Relaxed structures from a DFT study of B on Si's site next to interstitial Si in Si (Fd-3m)

They can include metastable forms and reference structures, such as a clean host or a free molecule. Learned potentials proposed many of the starting structures, and made any amorphous part.

A periodic cell (BSi256, charge +1), relaxed in HSE06:
257
Lattice="-10.8781 10.8781 10.8781 10.8781 -10.8781 10.8781 10.8781 10.8781 -10.8781" pbc="T T T"
Si 8.157 10.879 -8.159
Si 12.233 9.515 -6.8
Si 6.799 14.953 -6.8
Si 5.435 5.447 -5.425
Si 10.878 5.441 -5.44
Si 8.154 8.16 -5.441
Si 13.596 8.158 -5.442
Si 5.439 10.879 -5.436
Si 10.876 10.877 -5.441
Si 8.159 13.595 -5.438
Si 5.441 16.31 -5.437
Si 9.524 4.086 -4.072
Si 14.957 4.081 -4.078
Si 6.799 6.806 -4.072
Si 12.237 6.802 -4.079
Si 4.078 9.518 -4.08
Si 9.514 9.52 -4.082
Si 6.802 12.238 -4.075
Si 4.077 14.954 -4.077
Si 5.435 2.734 -2.711
Si 10.878 2.719 -2.718
Si 16.317 2.72 -2.72
Si 8.157 5.442 -2.717
Si 13.595 5.441 -2.718
Si 5.437 8.161 -2.716
Si 10.87 8.159 -2.725
Si 2.718 10.878 -2.72
Si 8.163 10.878 -2.712
Si 5.439 13.596 -2.718
Si 2.719 16.317 -2.718
Si 4.079 1.359 -1.361
Si 14.958 1.36 -1.36
Si 6.799 4.087 -1.353
Si 12.238 4.08 -1.357
Si 4.078 6.78 -1.378
Si 9.517 6.801 -1.358
Si 6.798 9.52 -1.357
Si 12.225 9.524 -1.371
Si 4.079 12.237 -1.36
Si 1.359 14.957 -1.357
Si 6.797 14.955 -1.356
Si 1.352 20.396 -1.353
Si -0.004 0.002 0.002
Si 5.436 0.002 0.002
Si 16.317 0.001 0.001
Si 2.719 2.719 -0.001
Si 8.154 2.718 0.001
Si 13.596 2.717 -0.001
Si 5.437 5.442 0.002
Si 10.87 5.434 0
Si 16.315 5.435 -0.002
Si 2.719 8.147 -0.012
Si 13.554 8.144 -0.015
Si 8.158 8.16 0.001
Si 0.003 10.88 -0.002
Si 5.438 10.878 0.001
Si 2.721 13.599 -0.001
Si 8.157 13.597 0.004
Si 0.005 16.325 0
Si 4.078 -1.358 1.362
Si 9.515 -1.358 1.36
Si 14.956 -1.358 1.362
Si 20.393 -1.36 1.361
Si 1.359 1.36 1.36
Si 6.796 1.36 1.362
Si 12.233 1.359 1.356
Si 17.684 1.361 1.352
Si -1.357 4.079 1.356
Si 4.078 4.079 1.36
Si 9.514 4.077 1.361
Si 14.957 4.075 1.358
Si 1.36 6.795 1.356
Si 6.798 6.802 1.361
Si 12.225 6.788 1.366
Si -1.351 9.512 1.353
Si 4.078 9.511 1.352
Si 9.515 9.522 1.363
Si 1.363 12.237 1.359
Si 6.796 12.238 1.362
Si -1.35 14.97 1.366
Si 4.079 14.962 1.356
Si 1.362 17.681 1.361
Si 5.438 -2.718 2.72
Si 10.874 -2.717 2.721
Si 16.314 -2.717 2.722
Si 2.716 -0.001 2.72
Si 8.157 0 2.72
Si 13.594 0.001 2.719
Si 0 2.72 2.719
Si 5.439 2.722 2.72
Si 10.876 2.718 2.719
Si 16.321 2.717 2.715
Si -2.718 5.435 2.721
Si 2.718 5.439 2.719
Si 8.163 5.447 2.719
Si 13.594 5.432 2.717
Si 0.003 8.157 2.721
Si 5.438 8.16 2.72
Si 10.888 8.175 2.716
Si -2.698 10.88 2.721
Si 2.721 10.874 2.715
Si 8.156 10.881 2.722
Si 0.007 13.6 2.717
Si 5.438 13.601 2.719
Si 2.72 16.319 2.719
Si -0.008 19.031 2.719
Si 4.08 -4.079 4.079
Si 14.957 -4.08 4.079
Si 6.806 -1.367 4.08
Si 12.237 -1.36 4.08
Si 17.674 -1.358 4.08
Si -1.36 1.36 4.078
Si 4.08 1.358 4.079
Si 9.518 1.358 4.079
Si 14.958 1.36 4.078
Si 1.357 4.081 4.079
Si 6.802 4.084 4.079
Si 12.235 4.076 4.08
Si -1.364 6.802 4.076
Si 4.079 6.799 4.078
Si 9.526 6.81 4.081
Si 14.953 6.784 4.083
Si -4.084 9.523 4.117
Si 1.363 9.517 4.079
Si 6.796 9.52 4.08
Si -1.345 12.242 4.083
Si 4.079 12.237 4.078
Si -4.087 14.955 4.11
Si 1.362 14.96 4.08
Si -1.371 17.669 4.081
Si 5.439 -5.439 5.439
Si 8.17 -2.731 5.438
Si 13.597 -2.721 5.439
Si 5.443 -0.004 5.436
Si 10.878 0 5.439
Si 2.719 2.72 5.438
Si 8.159 2.72 5.436
Si 13.597 2.718 5.439
Si -0.003 5.441 5.441
Si 5.439 5.441 5.437
Si 10.876 5.438 5.438
Si 13.594 8.145 5.442
Si 2.721 8.158 5.44
Si 8.157 8.163 5.438
Si 0.007 10.876 5.442
Si 5.438 10.877 5.442
Si -2.706 13.601 5.442
Si 2.72 13.598 5.439
Si -2.705 8.144 5.482
Si 10.869 10.882 5.453
Si 6.802 -4.083 6.798
Si 12.242 -4.087 6.794
Si 4.079 -1.361 6.794
Si 9.521 -1.364 6.798
Si 1.357 1.361 6.795
Si 6.799 1.359 6.795
Si 12.236 1.36 6.8
Si -1.363 4.08 6.798
Si 4.077 4.082 6.795
Si 9.515 4.079 6.799
Si -4.086 6.788 6.811
Si 1.359 6.802 6.799
Si 6.797 6.803 6.796
Si 12.23 6.793 6.806
Si -1.35 9.524 6.811
Si 4.079 9.515 6.803
Si 9.511 9.517 6.806
Si 1.362 12.239 6.801
Si 6.798 12.238 6.799
Si -4.087 12.269 6.797
Si 13.6 -5.469 8.129
Si -5.436 8.175 8.147
Si -2.736 10.875 8.148
Si 8.163 -5.443 8.155
Si 5.437 -2.721 8.154
Si 10.881 -2.725 8.155
Si 2.716 -0.003 8.151
Si 8.16 0.002 8.155
Si -0.002 2.719 8.158
Si 5.441 2.722 8.151
Si 10.875 2.722 8.161
Si -2.72 5.434 8.166
Si 2.72 5.441 8.158
Si 8.158 5.447 8.153
Si 0.005 8.158 8.166
Si 5.439 8.153 8.166
Si 10.874 8.16 8.162
Si 2.721 10.877 8.16
Si 8.156 10.88 8.162
Si 6.802 -6.799 9.515
Si 12.242 -6.803 9.51
Si 4.081 -4.076 9.521
Si 9.521 -4.083 9.514
Si 6.805 -1.366 9.509
Si 12.238 -1.364 9.515
Si -1.352 1.362 9.529
Si 4.074 1.364 9.503
Si 9.514 1.357 9.522
Si 1.352 4.086 9.512
Si 6.792 4.091 9.508
Si -6.802 6.81 9.51
Si -1.362 6.801 9.519
Si 4.076 6.79 9.529
Si 9.516 6.799 9.52
Si -4.083 9.522 9.521
Si 1.362 9.52 9.522
Si 6.797 9.518 9.521
Si -1.371 12.24 9.51
Si 8.17 -8.159 10.866
Si 10.881 -5.442 10.873
Si 8.161 -2.723 10.875
Si 0.01 -0.003 10.894
Si 5.436 0.002 10.856
Si 2.715 2.723 10.864
Si 8.172 2.762 10.864
Si -5.439 5.447 10.873
Si -0.004 5.442 10.879
Si 5.442 5.428 10.894
Si -8.158 8.163 10.879
Si -2.721 8.16 10.878
Si 2.72 8.16 10.882
Si 8.157 8.159 10.879
Si -0.008 10.878 10.873
Si 6.804 -4.089 12.231
Si 4.041 -1.355 12.242
Si 1.361 1.391 12.245
Si 6.793 1.397 12.243
Si -1.367 4.087 12.237
Si 4.048 4.077 12.245
Si -4.082 6.802 12.238
Si 1.352 6.806 12.237
Si 6.795 6.801 12.241
Si 5.437 -2.741 13.599
Si -0.009 2.734 13.601
Si -2.723 5.442 13.599
Si 2.705 5.447 13.601
Si 8.142 5.428 13.594
Si 2.706 0.117 13.714
Si 5.321 2.732 13.714
Si 5.21 0.227 13.825
Si 1.361 -1.352 14.989
Si -1.359 1.359 14.957
B 4.049 1.389 14.987
Si 1.403 4.036 14.957
Si -4.08 4.079 14.958
Si -1.342 6.78 14.958
Si 2.841 2.597 16.195
Si 5.322 0.117 16.33
Si -2.719 2.719 16.317
Si 0.029 5.409 16.314
Si 1.403 1.36 17.633
Si 4.079 4.036 17.633
Si 4.048 -1.352 17.674
Si -1.353 4.075 17.672
Si 2.704 0.004 19.045
Si 0.029 2.717 19.007
Si -1.342 1.361 20.378

A periodic cell (BSi256, charge -1), relaxed in HSE06:
257
Lattice="-10.8781 10.8781 10.8781 10.8781 -10.8781 10.8781 10.8781 10.8781 -10.8781" pbc="T T T"
Si 10.903 8.185 -8.164
Si 8.181 10.886 -8.167
Si 9.533 6.818 -6.805
Si 6.813 9.522 -6.809
Si 5.431 5.434 -5.427
Si 10.878 5.448 -5.442
Si 8.162 8.161 -5.44
Si 5.45 10.875 -5.446
Si 4.076 4.07 -4.06
Si 9.515 4.085 -4.081
Si 14.959 4.085 -4.082
Si 6.8 6.798 -4.081
Si 12.244 6.827 -4.104
Si 4.086 9.518 -4.082
Si 9.518 9.524 -4.078
Si 6.824 12.242 -4.102
Si 4.085 14.95 -4.087
Si 5.368 2.692 -2.66
Si 10.874 2.723 -2.721
Si 2.716 5.4 -2.673
Si 8.151 5.433 -2.717
Si 13.598 5.455 -2.734
Si 5.44 8.158 -2.72
Si 10.878 8.16 -2.724
Si 2.723 10.876 -2.722
Si 8.16 10.882 -2.721
Si 5.454 13.594 -2.734
Si 9.51 1.36 -1.362
Si 14.961 1.362 -1.362
Si 6.783 4.071 -1.364
Si 12.24 4.087 -1.371
Si 4.083 6.798 -1.355
Si 9.518 6.799 -1.365
Si 1.361 9.517 -1.361
Si 6.799 9.523 -1.361
Si 4.086 12.241 -1.368
Si 1.363 14.955 -1.36
Si 4.064 17.68 -1.359
Si 1.377 4.039 -1.264
Si 3.932 1.352 -1.242
Si 5.395 0.012 0.012
Si 8.147 2.718 -0.004
Si 13.599 2.722 -0.007
Si -0.008 5.441 0.009
Si 10.878 5.438 -0.005
Si 5.484 5.481 -0.001
Si 2.717 8.156 0.001
Si 8.178 8.179 -0.004
Si 0.006 10.876 0.007
Si 5.437 10.881 -0.001
Si 2.725 13.599 -0.001
Si 2.677 19.049 -0.027
Si 2.714 2.79 0.265
Si 1.821 0.399 0.397
Si 12.24 1.344 1.344
Si 9.516 4.073 1.349
Si 1.354 17.676 1.347
Si 9.51 -1.361 1.36
Si 14.961 -1.361 1.362
Si 3.933 -1.242 1.352
Si 6.788 1.36 1.36
Si 17.687 1.355 1.355
Si -1.292 4.024 1.377
Si 14.965 4.074 1.354
Si 4.164 4.171 1.413
Si 1.365 6.796 1.368
Si 6.827 6.828 1.359
Si 12.24 6.796 1.355
Si -1.359 9.518 1.365
Si 4.073 9.522 1.355
Si 9.53 9.532 1.358
Si 1.359 12.242 1.361
Si 6.796 12.243 1.357
Si -1.364 14.956 1.363
Si 4.079 14.964 1.36
B 1.72 1.76 1.762
Si 5.368 -2.659 2.692
Si 10.874 -2.72 2.722
Si 8.147 -0.003 2.717
Si 13.599 -0.006 2.721
Si 0.178 2.663 2.663
Si 5.477 2.745 2.745
Si 10.874 2.693 2.693
Si 16.327 2.716 2.716
Si -2.681 5.404 2.713
Si 8.171 5.446 2.712
Si 13.602 5.431 2.71
Si 0.001 8.157 2.724
Si 5.436 8.164 2.712
Si 10.886 8.162 2.714
Si -2.721 10.877 2.725
Si 2.711 10.879 2.717
Si 8.157 10.884 2.715
Si -0.005 13.599 2.726
Si 5.439 13.604 2.721
Si -2.716 16.323 2.725
Si 2.717 16.328 2.716
Si 2.715 0.266 2.789
Si 2.727 5.46 2.753
Si 1.378 -1.263 4.038
Si -1.292 1.378 4.024
Si 12.242 4.038 4.037
Si 4.076 -4.059 4.069
Si 9.516 -4.08 4.084
Si 14.959 -4.081 4.084
Si 6.783 -1.364 4.071
Si 12.24 -1.37 4.086
Si 9.516 1.35 4.073
Si 14.965 1.355 4.074
Si -4.066 4.076 4.075
Si 1.353 4.098 4.098
Si 6.828 4.096 4.095
Si -1.357 6.794 4.084
Si 4.082 6.82 4.095
Si 9.527 6.796 4.066
Si -4.083 9.518 4.085
Si 1.354 9.523 4.084
Si 6.79 9.522 4.064
Si -1.372 12.243 4.091
Si 4.067 12.243 4.068
Si -4.079 14.962 4.088
Si 1.359 14.965 4.077
Si 4.165 1.412 4.172
Si 5.431 -5.427 5.433
Si 10.878 -5.441 5.447
Si 2.716 -2.672 5.4
Si 8.151 -2.717 5.433
Si -0.007 0.01 5.44
Si 10.878 -0.005 5.438
Si -2.68 2.714 5.404
Si 8.171 2.712 5.445
Si 13.602 2.711 5.431
Si -5.432 5.435 5.434
Si 5.44 5.444 5.444
Si 10.876 5.38 5.379
Si 13.599 8.148 5.429
Si -2.722 8.156 5.439
Si 8.144 8.151 5.413
Si -5.445 10.876 5.447
Si -0.008 10.881 5.445
Si 5.42 10.879 5.417
Si 10.871 10.874 5.431
Si 2.717 13.603 5.438
Si 13.598 -2.734 5.454
Si 5.485 -0.001 5.482
Si 2.727 2.753 5.46
Si 0.009 5.457 5.456
Si 2.716 8.172 5.451
Si -2.74 13.595 5.459
Si 12.245 6.709 6.709
Si 9.533 -6.804 6.817
Si 6.8 -4.08 6.798
Si 12.244 -4.103 6.827
Si 4.083 -1.355 6.798
Si 9.518 -1.364 6.798
Si 1.365 1.368 6.796
Si 6.828 1.36 6.828
Si 12.24 1.355 6.795
Si -1.357 4.085 6.794
Si 4.082 4.096 6.82
Si 9.527 4.067 6.795
Si -4.086 6.803 6.802
Si 1.357 6.814 6.814
Si 6.798 6.799 6.798
Si -1.373 9.522 6.805
Si 4.077 9.527 6.802
Si 9.501 9.498 6.764
Si -4.116 12.247 6.831
Si 1.357 12.242 6.799
Si 6.774 12.235 6.766
Si 10.832 8.011 8.01
Si 13.599 5.429 8.147
Si 8.124 10.866 8.109
Si 10.902 -8.163 8.183
Si 8.162 -5.439 8.161
Si 5.44 -2.719 8.158
Si 10.878 -2.724 8.16
Si 2.717 0.001 8.156
Si 8.178 -0.003 8.179
Si 0.001 2.724 8.156
Si 5.436 2.713 8.164
Si 10.886 2.714 8.161
Si -2.722 5.44 8.155
Si 8.144 5.413 8.15
Si 2.716 5.452 8.172
Si -5.45 8.163 8.162
Si -0.008 8.167 8.167
Si 5.435 8.158 8.158
Si -2.739 10.881 8.165
Si 2.718 10.884 8.162
Si 5.443 13.598 8.154
Si 12.155 9.339 9.339
Si 9.461 12.235 9.448
Si 6.813 -6.809 9.521
Si 4.086 -4.082 9.518
Si 9.518 -4.078 9.524
Si 1.361 -1.36 9.516
Si 6.799 -1.36 9.523
Si -1.359 1.366 9.517
Si 4.073 1.356 9.521
Si 9.53 1.359 9.532
Si -4.083 4.085 9.517
Si 1.354 4.085 9.522
Si 6.79 4.064 9.522
Si -1.372 6.806 9.522
Si 4.077 6.803 9.527
Si 9.501 6.765 9.498
Si -4.107 9.534 9.533
Si 1.357 9.52 9.52
Si 6.797 9.513 9.513
Si 10.62 10.575 10.572
Si 8.181 -8.166 10.885
Si 5.45 -5.445 10.875
Si 2.723 -2.721 10.876
Si 8.159 -2.72 10.882
Si 0.006 0.008 10.875
Si 5.437 -0.001 10.88
Si -2.721 2.726 10.876
Si 2.711 2.718 10.879
Si 8.157 2.715 10.884
Si -5.445 5.448 10.876
Si -0.008 5.445 10.88
Si 5.42 5.419 10.878
Si 10.871 5.432 10.874
Si 8.125 8.11 10.865
Si -2.739 8.166 10.88
Si 2.718 8.162 10.884
Si -0.007 10.873 10.872
Si 5.442 10.876 10.876
Si 6.823 -4.101 12.241
Si 4.086 -1.368 12.24
Si 1.359 1.362 12.241
Si 6.796 1.357 12.243
Si -1.372 4.091 12.242
Si 4.067 4.069 12.242
Si -4.116 6.832 12.246
Si 1.357 6.799 12.241
Si 6.774 6.767 12.234
Si 9.463 9.451 12.233
Si 5.454 -2.734 13.594
Si 2.725 0 13.598
Si -0.005 2.726 13.598
Si 5.44 2.721 13.603
Si 2.717 5.438 13.602
Si -2.74 5.46 13.594
Si 5.443 8.155 13.597
Si 4.085 -4.086 14.95
Si 1.364 -1.36 14.955
Si -1.364 1.364 14.956
Si 4.079 1.361 14.964
Si -4.079 4.088 14.961
Si 1.359 4.077 14.964
Si -2.716 2.725 16.322
Si 2.717 2.716 16.327
Si 4.064 -1.359 17.679
Si 1.354 1.347 17.676
Si 2.677 -0.027 19.049

A periodic cell (BSi256, charge +1), relaxed in DD-r2SCAN (8.5% exact exchange):
257
Lattice="-10.8755 10.8755 10.8755 10.8755 -10.8755 10.8755 10.8755 10.8755 -10.8755" pbc="T T T"
Si 9.512 9.516 -9.514
Si 8.155 10.876 -8.156
Si 6.795 9.518 -6.796
Si 12.23 9.513 -6.797
Si 6.797 14.95 -6.797
Si 5.433 5.446 -5.423
Si 10.876 5.439 -5.438
Si 8.152 8.158 -5.438
Si 13.593 8.156 -5.44
Si 5.438 10.877 -5.435
Si 10.873 10.875 -5.439
Si 8.157 13.592 -5.437
Si 5.44 16.306 -5.434
Si 9.521 4.085 -4.071
Si 14.953 4.08 -4.076
Si 6.797 6.804 -4.071
Si 12.234 6.8 -4.077
Si 4.077 9.516 -4.078
Si 9.512 9.518 -4.08
Si 6.8 12.235 -4.073
Si 4.076 14.951 -4.075
Si 5.433 2.733 -2.711
Si 10.876 2.719 -2.717
Si 16.313 2.719 -2.719
Si 8.155 5.441 -2.715
Si 13.591 5.441 -2.716
Si 5.435 8.159 -2.716
Si 10.868 8.157 -2.723
Si 2.718 10.876 -2.719
Si 8.161 10.875 -2.711
Si 5.438 13.593 -2.717
Si 2.719 16.313 -2.717
Si 4.078 1.359 -1.36
Si 14.955 1.36 -1.359
Si 6.798 4.085 -1.353
Si 12.234 4.079 -1.356
Si 4.077 6.779 -1.377
Si 9.515 6.799 -1.357
Si 6.796 9.518 -1.356
Si 12.223 9.522 -1.368
Si 4.078 12.234 -1.359
Si 1.358 14.954 -1.356
Si 6.795 14.952 -1.356
Si 1.352 20.391 -1.353
Si -0.004 0.002 0.003
Si 5.435 0.002 0.003
Si 16.313 0.001 0.002
Si 2.719 2.719 -0.001
Si 8.152 2.718 0.001
Si 13.593 2.717 0
Si 5.435 5.441 0.003
Si 10.868 5.433 0
Si 16.311 5.434 -0.002
Si 2.719 8.145 -0.011
Si 13.554 8.144 -0.012
Si 8.156 8.158 0.001
Si 0.003 10.878 -0.002
Si 5.436 10.876 0.002
Si 2.72 13.595 0
Si 8.155 13.594 0.004
Si 0.004 16.32 0
Si 4.077 -1.357 1.362
Si 9.512 -1.358 1.36
Si 14.953 -1.357 1.362
Si 1.359 1.36 1.36
Si 6.795 1.36 1.362
Si 12.23 1.359 1.357
Si 17.679 1.361 1.352
Si -1.357 4.078 1.356
Si 4.077 4.078 1.36
Si 9.512 4.076 1.361
Si 14.954 4.075 1.359
Si 1.359 6.794 1.356
Si 6.796 6.8 1.361
Si 12.223 6.788 1.366
Si -1.35 9.51 1.353
Si 4.077 9.509 1.352
Si 9.513 9.52 1.363
Si 1.363 12.235 1.359
Si 6.795 12.236 1.362
Si -1.351 14.965 1.366
Si 4.078 14.959 1.357
Si 1.361 17.676 1.361
Si 5.437 -2.717 2.72
Si 10.872 -2.716 2.721
Si 16.31 -2.716 2.722
Si 2.715 -0.001 2.72
Si 8.155 0 2.72
Si 13.591 0.001 2.719
Si -0.001 2.72 2.719
Si 5.438 2.722 2.72
Si 10.873 2.717 2.719
Si 16.316 2.717 2.715
Si -2.718 5.434 2.721
Si 2.718 5.438 2.719
Si 8.161 5.445 2.719
Si 13.591 5.431 2.717
Si 0.003 8.155 2.721
Si 5.436 8.158 2.719
Si 10.886 8.173 2.716
Si -2.695 10.878 2.721
Si 2.72 10.872 2.716
Si 8.154 10.878 2.722
Si 0.007 13.598 2.717
Si 5.436 13.597 2.719
Si 2.72 16.315 2.719
Si -0.008 19.027 2.719
Si 4.079 -4.078 4.079
Si 14.954 -4.079 4.078
Si 6.804 -1.367 4.08
Si 12.234 -1.359 4.079
Si -1.36 1.36 4.077
Si 4.079 1.358 4.079
Si 9.515 1.358 4.079
Si 14.954 1.359 4.078
Si 1.357 4.081 4.078
Si 6.8 4.083 4.078
Si 12.232 4.075 4.08
Si -1.364 6.801 4.076
Si 4.078 6.798 4.077
Si 9.524 6.808 4.081
Si 14.948 6.782 4.084
Si -4.088 9.525 4.111
Si 1.363 9.515 4.078
Si 6.795 9.518 4.079
Si -1.345 12.24 4.084
Si 4.078 12.234 4.078
Si -4.087 14.951 4.109
Si 1.362 14.957 4.08
Si -1.371 17.665 4.081
Si 5.437 -5.438 5.439
Si 8.167 -2.73 5.438
Si 13.594 -2.72 5.438
Si 5.441 -0.004 5.436
Si 10.875 0 5.439
Si 2.718 2.719 5.437
Si 8.157 2.72 5.436
Si 13.593 2.718 5.438
Si -0.003 5.441 5.44
Si 5.438 5.44 5.437
Si 10.873 5.437 5.438
Si 13.59 8.143 5.442
Si 2.721 8.156 5.439
Si 8.155 8.161 5.437
Si 0.007 10.873 5.441
Si 5.436 10.875 5.441
Si -2.706 13.598 5.442
Si 2.719 13.595 5.438
Si -2.707 8.145 5.478
Si 10.867 10.879 5.452
Si 6.8 -4.082 6.797
Si 12.239 -4.086 6.793
Si 4.078 -1.36 6.794
Si 9.519 -1.363 6.797
Si 1.356 1.361 6.794
Si 6.797 1.359 6.794
Si 12.232 1.359 6.8
Si -1.363 4.079 6.797
Si 4.076 4.081 6.794
Si 9.513 4.078 6.798
Si -4.085 6.788 6.809
Si 1.358 6.8 6.797
Si 6.795 6.801 6.795
Si 12.227 6.791 6.805
Si -1.351 9.522 6.809
Si 4.078 9.513 6.802
Si 9.509 9.515 6.804
Si 1.362 12.237 6.8
Si 6.796 12.236 6.797
Si -4.087 12.265 6.795
Si 13.596 -5.467 8.128
Si 2.715 -0.002 8.15
Si 5.44 2.722 8.15
Si -5.435 8.173 8.146
Si -2.736 10.872 8.146
Si 8.161 -5.441 8.154
Si 5.435 -2.721 8.153
Si 10.878 -2.724 8.154
Si 8.158 0.002 8.153
Si -0.002 2.719 8.156
Si 10.872 2.721 8.16
Si -2.72 5.433 8.164
Si 2.719 5.439 8.156
Si 8.156 5.445 8.152
Si 0.004 8.157 8.164
Si 5.437 8.152 8.164
Si 10.872 8.158 8.16
Si 2.72 10.875 8.159
Si 8.154 10.878 8.16
Si 6.8 -6.798 9.513
Si 12.239 -6.801 9.509
Si 4.08 -4.074 9.521
Si 9.519 -4.082 9.513
Si 6.803 -1.366 9.507
Si 12.235 -1.363 9.513
Si -1.352 1.362 9.527
Si 4.073 1.364 9.501
Si 9.511 1.357 9.521
Si 1.352 4.085 9.511
Si 6.791 4.09 9.507
Si -6.8 6.808 9.508
Si -1.362 6.799 9.517
Si 4.075 6.789 9.527
Si 9.513 6.798 9.518
Si -4.082 9.52 9.519
Si 1.361 9.518 9.52
Si 6.795 9.516 9.519
Si -1.371 12.237 9.508
Si 8.167 -8.157 10.865
Si 10.878 -5.441 10.871
Si 8.159 -2.722 10.873
Si 0.01 -0.003 10.892
Si 5.435 0.002 10.851
Si 2.714 2.723 10.862
Si 8.168 2.759 10.864
Si -5.438 5.445 10.871
Si -0.004 5.441 10.877
Si 5.44 5.427 10.892
Si -8.156 8.161 10.877
Si -2.721 8.158 10.876
Si 2.719 8.158 10.88
Si 8.155 8.157 10.877
Si -0.008 10.875 10.871
Si 6.803 -4.088 12.229
Si 4.045 -1.35 12.244
Si 1.361 1.39 12.243
Si 6.787 1.392 12.244
Si -1.367 4.085 12.234
Si 4.047 4.076 12.243
Si -4.081 6.8 12.235
Si 1.352 6.804 12.234
Si 6.793 6.8 12.239
Si 5.435 -2.743 13.597
Si -0.009 2.733 13.599
Si -2.722 5.441 13.597
Si 2.704 5.446 13.599
Si 8.14 5.427 13.592
Si 2.707 0.115 13.71
Si 5.322 2.73 13.71
Si 5.21 0.227 13.822
Si 1.361 -1.352 14.985
Si -1.359 1.359 14.954
B 4.048 1.389 14.984
Si 1.401 4.036 14.954
Si -4.079 4.078 14.955
Si -1.342 6.779 14.955
Si 2.839 2.599 16.193
Si 5.322 0.115 16.325
Si -2.719 2.719 16.313
Si 0.028 5.409 16.311
Si 1.401 1.359 17.631
Si 4.078 4.036 17.631
Si 4.047 -1.351 17.67
Si -1.353 4.074 17.669
Si 2.704 0.004 19.04
Si 0.028 2.716 19.004
Si -1.342 1.361 20.374
